Relaxed crystal structures

Na3Tl2Bi3 (Cmcm), relaxed in r2SCAN+rVV10:
{"group": "Cmcm", "cell": {"a": 5.122, "b": 11.64, "c": 16.587}, "sites": [["Na", "4c", 0, 0.2096, 0.25], ["Na", "8f", 0, 0.4456, 0.123], ["Tl", "8f", 0, 0.7558, 0.0928], ["Bi", "4c", 0, 0.917, 0.25], ["Bi", "8f", 0, 0.1003, 0.068]]}

Na3In2Bi3 (Cmcm), relaxed in r2SCAN+rVV10:
{"group": "Cmcm", "cell": {"a": 4.711, "b": 13.678, "c": 15.497}, "sites": [["Na", "4c", 0, 0.2182, 0.25], ["Na", "8f", 0, 0.4539, 0.118], ["In", "8f", 0, 0.7531, 0.096], ["Bi", "4c", 0, 0.8848, 0.25], ["Bi", "8f", 0, 0.1204, 0.0617]]}

Na3Ga2Bi3 (Cmcm), relaxed in r2SCAN+rVV10:
{"group": "Cmcm", "cell": {"a": 4.517, "b": 13.278, "c": 15.254}, "sites": [["Na", "4c", 0, 0.1978, 0.25], ["Na", "8f", 0, 0.4431, 0.1132], ["Ga", "8f", 0, 0.7496, 0.0964], ["Bi", "4c", 0, 0.8701, 0.25], ["Bi", "8f", 0, 0.1266, 0.0563]]}

Na3Al2Bi3 (Cmcm), relaxed in r2SCAN+rVV10:
{"group": "Cmcm", "cell": {"a": 4.464, "b": 14.128, "c": 14.823}, "sites": [["Na", "4c", 0, 0.203, 0.25], ["Na", "8f", 0, 0.4478, 0.1164], ["Al", "8f", 0, 0.7481, 0.0913], ["Bi", "4c", 0, 0.8586, 0.25], ["Bi", "8f", 0, 0.1267, 0.0565]]}

Na3In2Bi2Sb (Cmcm), relaxed in r2SCAN+rVV10:
{"group": "Cmcm", "cell": {"a": 4.663, "b": 13.867, "c": 15.316}, "sites": [["Na", "4c", 0, 0.218, 0.25], ["Na", "8f", 0, 0.4531, 0.1237], ["In", "8f", 0, 0.7522, 0.096], ["Sb", "4c", 0, 0.8745, 0.25], ["Bi", "8f", 0, 0.1203, 0.0611]]}

Ca3Al2Ge3 (Cmcm), relaxed in LDA:
{"group": "Cmcm", "cell": {"a": 4.235, "b": 11.284, "c": 14.18}, "sites": [["Ca", "4c", 0, 0.1547, 0.25], ["Ca", "8f", 0, 0.4339, 0.1118], ["Al", "8f", 0, 0.7355, 0.0931], ["Ge", "4c", 0, 0.8528, 0.25], ["Ge", "8f", 0, 0.1226, 0.0479]]}

Na2LiIn2Bi3 (Cmcm), relaxed in r2SCAN+rVV10:
{"group": "Cmcm", "cell": {"a": 4.613, "b": 14.28, "c": 14.591}, "sites": [["Li", "4c", 0, 0.2473, 0.25], ["Na", "8f", 0, 0.4527, 0.1118], ["In", "8f", 0, 0.7547, 0.0947], ["Bi", "4c", 0, 0.8849, 0.25], ["Bi", "8f", 0, 0.1234, 0.075]]}

KNa2In2Bi3 (Cmcm), relaxed in r2SCAN+rVV10:
{"group": "Cmcm", "cell": {"a": 4.762, "b": 13.151, "c": 16.539}, "sites": [["K", "4c", 0, 0.1619, 0.25], ["Na", "8f", 0, 0.4405, 0.1187], ["In", "8f", 0, 0.7497, 0.0966], ["Bi", "4c", 0, 0.8753, 0.25], ["Bi", "8f", 0, 0.1197, 0.051]]}

Na3Cd2Bi3 (Cmcm), relaxed in LDA:
{"group": "Cmcm", "cell": {"a": 4.862, "b": 11.517, "c": 16.219}, "sites": [["Na", "4c", 0, 0.1522, 0.25], ["Na", "8f", 0, 0.427, 0.1224], ["Cd", "8f", 0, 0.7127, 0.1097], ["Bi", "4c", 0, 0.8589, 0.25], ["Bi", "8f", 0, 0.1238, 0.0323]]}

Na3Cd2Bi3 (Cmcm), relaxed in r2SCAN+rVV10:
{"group": "Cmcm", "cell": {"a": 4.946, "b": 11.825, "c": 16.352}, "sites": [["Na", "4c", 0, 0.1505, 0.25], ["Na", "8f", 0, 0.4267, 0.1219], ["Cd", "8f", 0, 0.7138, 0.1077], ["Bi", "4c", 0, 0.8559, 0.25], ["Bi", "8f", 0, 0.1205, 0.033]]}

Na3Zn2Bi3 (Cmcm), relaxed in LDA:
{"group": "Cmcm", "cell": {"a": 4.699, "b": 11.258, "c": 15.633}, "sites": [["Na", "4c", 0, 0.144, 0.25], ["Na", "8f", 0, 0.4305, 0.1212], ["Zn", "8f", 0, 0.7179, 0.1059], ["Bi", "4c", 0, 0.8456, 0.25], ["Bi", "8f", 0, 0.128, 0.034]]}

Na3Zn2Bi3 (Cmcm), relaxed in r2SCAN+rVV10:
{"group": "Cmcm", "cell": {"a": 4.784, "b": 11.471, "c": 15.773}, "sites": [["Na", "4c", 0, 0.143, 0.25], ["Na", "8f", 0, 0.4284, 0.1214], ["Zn", "8f", 0, 0.7181, 0.1045], ["Bi", "4c", 0, 0.843, 0.25], ["Bi", "8f", 0, 0.1257, 0.0343]]}

K3Hg2Bi3 (Cmcm), relaxed in LDA:
{"group": "Cmcm", "cell": {"a": 5.099, "b": 11.927, "c": 16.901}, "sites": [["K", "4c", 0, 0.1233, 0.25], ["K", "8f", 0, 0.412, 0.1177], ["Hg", "8f", 0, 0.7017, 0.1035], ["Bi", "4c", 0, 0.8243, 0.25], ["Bi", "8f", 0, 0.1227, 0.0273]]}

Na3In2Sn2Bi (Cmcm), relaxed in LDA:
{"group": "Cmcm", "cell": {"a": 4.994, "b": 11.34, "c": 15.642}, "sites": [["Na", "4c", 0, 0.152, 0.25], ["Na", "8f", 0, 0.424, 0.1199], ["In", "8f", 0, 0.7126, 0.0955], ["Bi", "4c", 0, 0.8568, 0.25], ["Sn", "8f", 0, 0.113, 0.0389]]}

Na3Ga2Sn2Bi (Cmcm), relaxed in r2SCAN+rVV10:
{"group": "Cmcm", "cell": {"a": 4.834, "b": 11.134, "c": 15.451}, "sites": [["Na", "4c", 0, 0.1428, 0.25], ["Na", "8f", 0, 0.423, 0.1183], ["Ga", "8f", 0, 0.7122, 0.0952], ["Bi", "4c", 0, 0.8423, 0.25], ["Sn", "8f", 0, 0.1207, 0.035]]}

Na3Al2Sn2Sb (Cmcm), relaxed in r2SCAN+rVV10:
{"group": "Cmcm", "cell": {"a": 4.782, "b": 11.341, "c": 15.243}, "sites": [["Na", "4c", 0, 0.1345, 0.25], ["Na", "8f", 0, 0.4224, 0.1215], ["Al", "8f", 0, 0.7151, 0.0955], ["Sb", "4c", 0, 0.8326, 0.25], ["Sn", "8f", 0, 0.1176, 0.0356]]}

Na3Al2Sn2Bi (Cmcm), relaxed in r2SCAN+rVV10:
{"group": "Cmcm", "cell": {"a": 4.8, "b": 11.41, "c": 15.396}, "sites": [["Na", "4c", 0, 0.139, 0.25], ["Na", "8f", 0, 0.4247, 0.1183], ["Al", "8f", 0, 0.7151, 0.0934], ["Bi", "4c", 0, 0.8383, 0.25], ["Sn", "8f", 0, 0.1171, 0.036]]}

Na3Al2Sn2Bi (Cmc21), relaxed in r2SCAN+rVV10:
{"group": "Cmc2_1", "cell": {"a": 4.749, "b": 11.553, "c": 15.685}, "sites": [["Na", "4a", 0, 0.1406, 0.25], ["Na", "4a", 0, 0.4333, 0.1223], ["Na", "4a", 0, 0.4311, 0.3764], ["Al", "4a", 0, 0.7324, 0.1021], ["Al", "4a", 0, 0.7178, 0.3964], ["Sn", "4a", 0, 0.8441, 0.2512], ["Bi", "4a", 0, 0.1195, 0.0344], ["Sn", "4a", 0, 0.1261, 0.4619]]}

Na3Al2Sn2Bi (Cmcm), relaxed in r2SCAN+rVV10:
{"group": "Cmcm", "cell": {"a": 4.872, "b": 10.993, "c": 15.909}, "sites": [["Na", "4c", 0, 0.1441, 0.25], ["Na", "8f", 0, 0.4143, 0.1177], ["Sn", "8f", 0, 0.7041, 0.0895], ["Bi", "4c", 0, 0.8461, 0.25], ["Al", "8f", 0, 0.1112, 0.0311]]}
